Relaxed surfaces of CuWO4 (P-1)

Miller indices refer to the conventional cell with roughly a = 4.7 Å, b = 5.8 Å, c = 4.9 Å, alpha = 91.7°, beta = 92.5°, gamma = 82.8°. A slab's termination, or an adsorbate's site, needn't be the most stable one. Unless it was free, the lattice is the bulk crystal's, which may come from another functional.

A (010) slab with H2O added as an adsorbate (8 Cu, 2 H, 33 O and 8 W atoms), relaxed in r2SCAN with the first 30 atoms held:
51
Lattice="4.874 0 0 0.5006 9.4267 0 0 0 24.981" pbc="T T F"
O 2.806 1.143 6.245
O 4.774 3.498 6.226
O 3.057 5.856 6.244
O 5.024 8.211 6.226
Cu 1.337 2.298 6.689
Cu 1.588 7.011 6.69
W 3.932 4.684 7.268
W 4.183 9.397 7.269
O 2.377 3.632 7.698
O 2.627 8.345 7.698
O 0.332 0.974 7.752
O 0.582 5.688 7.752
O 4.826 3.587 8.896
O 5.076 8.301 8.896
O 2.806 0.862 9.006
O 3.057 5.575 9.006
W 1.481 4.484 9.367
W 1.731 9.197 9.367
Cu 3.715 2.033 10.3
Cu 3.965 6.746 10.3
O 2.209 3.236 10.4
O 2.459 7.949 10.4
O 0.454 0.947 10.552
O 0.705 5.66 10.552
O 4.442 2.963 11.929
O 4.692 7.676 11.929
O 2.688 0.674 12.081
O 2.938 5.387 12.081
Cu 1.181 1.877 12.181
Cu 1.431 6.59 12.181
W 3.671 4.136 13.113
W 3.933 8.865 13.119
O 2.064 3.042 13.46
O 2.366 7.762 13.476
O 0.092 0.308 13.607
O 0.307 5.059 13.573
O 4.545 2.901 14.652
O 4.839 7.614 14.72
O 2.552 0.28 14.821
O 2.762 4.916 14.807
W 1.172 3.852 15.164
W 1.482 8.602 15.214
Cu 3.811 6.27 15.736
Cu 3.453 1.454 16.079
O 0.332 5.038 16.239
O 2.364 7.423 16.221
O 0.133 0.275 16.329
O 1.93 2.675 16.286
H 0.349 2.262 17.531
H 4.174 3.39 17.512
O 4.269 2.434 17.639

A (010) slab with H2O added as an adsorbate (8 Cu, 2 H, 33 O and 8 W atoms), relaxed in r2SCAN with the first 30 atoms held:
51
Lattice="4.874 0 0 0.5006 9.4267 0 0 0 24.981" pbc="T T F"
O 2.806 1.143 6.245
O 4.774 3.498 6.226
O 3.057 5.856 6.244
O 5.024 8.211 6.226
Cu 1.337 2.298 6.689
Cu 1.588 7.011 6.69
W 3.932 4.684 7.268
W 4.183 9.397 7.269
O 2.377 3.632 7.698
O 2.627 8.345 7.698
O 0.332 0.974 7.752
O 0.582 5.688 7.752
O 4.826 3.587 8.896
O 5.076 8.301 8.896
O 2.806 0.862 9.006
O 3.057 5.575 9.006
W 1.481 4.484 9.367
W 1.731 9.197 9.367
Cu 3.715 2.033 10.3
Cu 3.965 6.746 10.3
O 2.209 3.236 10.4
O 2.459 7.949 10.4
O 0.454 0.947 10.552
O 0.705 5.66 10.552
O 4.442 2.963 11.929
O 4.692 7.676 11.929
O 2.688 0.674 12.081
O 2.938 5.387 12.081
Cu 1.181 1.877 12.181
Cu 1.431 6.59 12.181
W 3.689 4.165 13.119
W 3.892 8.843 13.113
O 2.119 3.026 13.467
O 2.323 7.757 13.491
O 0.044 0.3 13.601
O 0.364 5.042 13.564
O 2.814 5.006 14.733
O 2.507 0.278 14.778
O 4.604 2.972 14.753
O 4.799 7.605 14.79
W 1.284 3.965 15.17
W 1.451 8.652 15.224
Cu 3.581 1.62 15.726
Cu 3.918 6.418 16.071
O 2.16 2.814 16.238
O 0.122 0.432 16.252
O 0.546 5.166 16.29
O 2.347 7.574 16.314
H 2.144 5.612 17.528
H 3.214 4.505 17.552
O 3.097 5.46 17.659

A (010) slab with NH3 added as an adsorbate (8 Cu, 3 H, 1 N, 32 O and 8 W atoms), relaxed in r2SCAN with the first 30 atoms held:
52
Lattice="4.874 0 0 0.5006 9.4267 0 0 0 24.981" pbc="T T F"
O 2.806 1.143 6.245
O 4.774 3.498 6.226
O 3.057 5.856 6.244
O 5.024 8.211 6.226
Cu 1.337 2.298 6.689
Cu 1.588 7.011 6.69
W 3.932 4.684 7.268
W 4.183 9.397 7.269
O 2.377 3.632 7.698
O 2.627 8.345 7.698
O 0.332 0.974 7.752
O 0.582 5.688 7.752
O 4.826 3.587 8.896
O 5.076 8.301 8.896
O 2.806 0.862 9.006
O 3.057 5.575 9.006
W 1.481 4.484 9.367
W 1.731 9.197 9.367
Cu 3.715 2.033 10.3
Cu 3.965 6.746 10.3
O 2.209 3.236 10.4
O 2.459 7.949 10.4
O 0.454 0.947 10.552
O 0.705 5.66 10.552
O 4.442 2.963 11.929
O 4.692 7.676 11.929
O 2.688 0.674 12.081
O 2.938 5.387 12.081
Cu 1.181 1.877 12.181
Cu 1.431 6.59 12.181
W 3.665 4.132 13.112
W 3.937 8.868 13.12
O 2.058 3.043 13.459
O 2.372 7.761 13.475
O 0.097 0.311 13.609
O 0.299 5.06 13.574
O 4.533 2.902 14.656
O 4.846 7.619 14.716
O 2.559 0.285 14.821
O 2.757 4.916 14.808
W 1.162 3.856 15.164
W 1.493 8.609 15.212
Cu 3.814 6.275 15.704
Cu 3.462 1.472 16.093
O 0.333 5.048 16.241
O 2.37 7.425 16.222
O 0.142 0.258 16.346
O 1.905 2.677 16.283
H 4.122 3.457 17.529
H 0.313 2.218 17.73
N 4.2 2.454 17.678
H 3.734 2.206 18.541

A (010) slab (8 Cu, 32 O and 8 W atoms), relaxed in r2SCAN with the first 30 atoms held:
48
Lattice="4.874 0 0 0.5006 9.4267 0 0 0 24.981" pbc="T T F"
O 2.806 1.143 6.245
O 4.774 3.498 6.226
O 3.057 5.856 6.244
O 5.024 8.211 6.226
Cu 1.337 2.298 6.689
Cu 1.588 7.011 6.69
W 3.932 4.684 7.268
W 4.183 9.397 7.269
O 2.377 3.632 7.698
O 2.627 8.345 7.698
O 0.332 0.974 7.752
O 0.582 5.688 7.752
O 4.826 3.587 8.896
O 5.076 8.301 8.896
O 2.806 0.862 9.006
O 3.057 5.575 9.006
W 1.481 4.484 9.367
W 1.731 9.197 9.367
Cu 3.715 2.033 10.3
Cu 3.965 6.746 10.3
O 2.209 3.236 10.4
O 2.459 7.949 10.4
O 0.454 0.947 10.552
O 0.705 5.66 10.552
O 4.442 2.963 11.929
O 4.692 7.676 11.929
O 2.688 0.674 12.081
O 2.938 5.387 12.081
Cu 1.181 1.877 12.181
Cu 1.431 6.59 12.181
W 3.666 4.14 13.114
W 3.915 8.852 13.114
O 2.089 3.046 13.475
O 2.339 7.76 13.474
O 0.07 0.321 13.586
O 0.321 5.034 13.585
O 4.565 2.93 14.729
O 4.813 7.646 14.73
O 2.518 0.275 14.783
O 2.77 4.987 14.783
W 1.215 3.933 15.213
W 1.463 8.65 15.213
Cu 3.559 1.608 15.792
Cu 3.809 6.321 15.792
O 2.09 2.762 16.238
O 2.34 7.476 16.234
O 0.123 0.408 16.258
O 0.374 5.121 16.254

A (010) slab (8 Cu, 32 O and 8 W atoms), relaxed in HSE06+D4 with the first 30 atoms held:
48
Lattice="4.874 0 0 0.5006 9.4267 0 0 0 24.981" pbc="T T F"
O 2.806 1.143 6.245
O 4.774 3.498 6.226
O 3.057 5.856 6.244
O 5.024 8.211 6.226
Cu 1.337 2.298 6.689
Cu 1.588 7.011 6.69
W 3.932 4.684 7.268
W 4.183 9.397 7.269
O 2.377 3.632 7.698
O 2.627 8.345 7.698
O 0.332 0.974 7.752
O 0.582 5.688 7.752
O 4.826 3.587 8.896
O 5.076 8.301 8.896
O 2.806 0.862 9.006
O 3.057 5.575 9.006
W 1.481 4.484 9.367
W 1.731 9.197 9.367
Cu 3.715 2.033 10.3
Cu 3.965 6.746 10.3
O 2.209 3.236 10.4
O 2.459 7.949 10.4
O 0.454 0.947 10.552
O 0.705 5.66 10.552
O 4.442 2.963 11.929
O 4.692 7.676 11.929
O 2.688 0.674 12.081
O 2.938 5.387 12.081
Cu 1.181 1.877 12.181
Cu 1.431 6.59 12.181
W 3.671 4.145 13.089
W 3.922 8.859 13.089
O 2.111 3.051 13.469
O 2.361 7.765 13.469
O 0.055 0.315 13.576
O 0.305 5.028 13.576
O 4.6 2.927 14.729
O 4.851 7.64 14.729
O 2.528 0.253 14.776
O 2.778 4.966 14.776
W 1.24 3.909 15.227
W 1.49 8.622 15.227
Cu 3.584 1.586 15.755
Cu 3.834 6.3 15.755
O 2.109 2.755 16.247
O 2.359 7.468 16.247
O 0.158 0.379 16.254
O 0.408 5.093 16.254

A (010) slab with H2O added as an adsorbate (8 Cu, 2 H, 33 O and 8 W atoms), relaxed in HSE06+D4 with the first 30 atoms held:
51
Lattice="4.874 0 0 0.5006 9.4267 0 0 0 24.981" pbc="T T F"
O 2.806 1.143 6.245
O 4.774 3.498 6.226
O 3.057 5.856 6.244
O 5.024 8.211 6.226
Cu 1.337 2.298 6.689
Cu 1.588 7.011 6.69
W 3.932 4.684 7.268
W 4.183 9.397 7.269
O 2.377 3.632 7.698
O 2.627 8.345 7.698
O 0.332 0.974 7.752
O 0.582 5.688 7.752
O 4.826 3.587 8.896
O 5.076 8.301 8.896
O 2.806 0.862 9.006
O 3.057 5.575 9.006
W 1.481 4.484 9.367
W 1.731 9.197 9.367
Cu 3.715 2.033 10.3
Cu 3.965 6.746 10.3
O 2.209 3.236 10.4
O 2.459 7.949 10.4
O 0.454 0.947 10.552
O 0.705 5.66 10.552
O 4.442 2.963 11.929
O 4.692 7.676 11.929
O 2.688 0.674 12.081
O 2.938 5.387 12.081
Cu 1.181 1.877 12.181
Cu 1.431 6.59 12.181
W 3.672 4.136 13.092
W 3.94 8.871 13.093
O 2.077 3.055 13.439
O 2.388 7.771 13.467
O 0.081 0.31 13.585
O 0.298 5.058 13.556
O 4.557 2.914 14.619
O 4.868 7.631 14.713
O 2.559 0.276 14.805
O 2.764 4.915 14.78
W 1.181 3.856 15.131
W 1.507 8.606 15.223
Cu 3.836 6.264 15.655
Cu 3.477 1.483 16.039
O 1.934 2.688 16.24
O 0.357 5.025 16.21
O 2.377 7.434 16.215
O 0.162 0.281 16.315
H 0.376 2.286 17.505
H 4.217 3.421 17.494
O 4.3 2.464 17.598
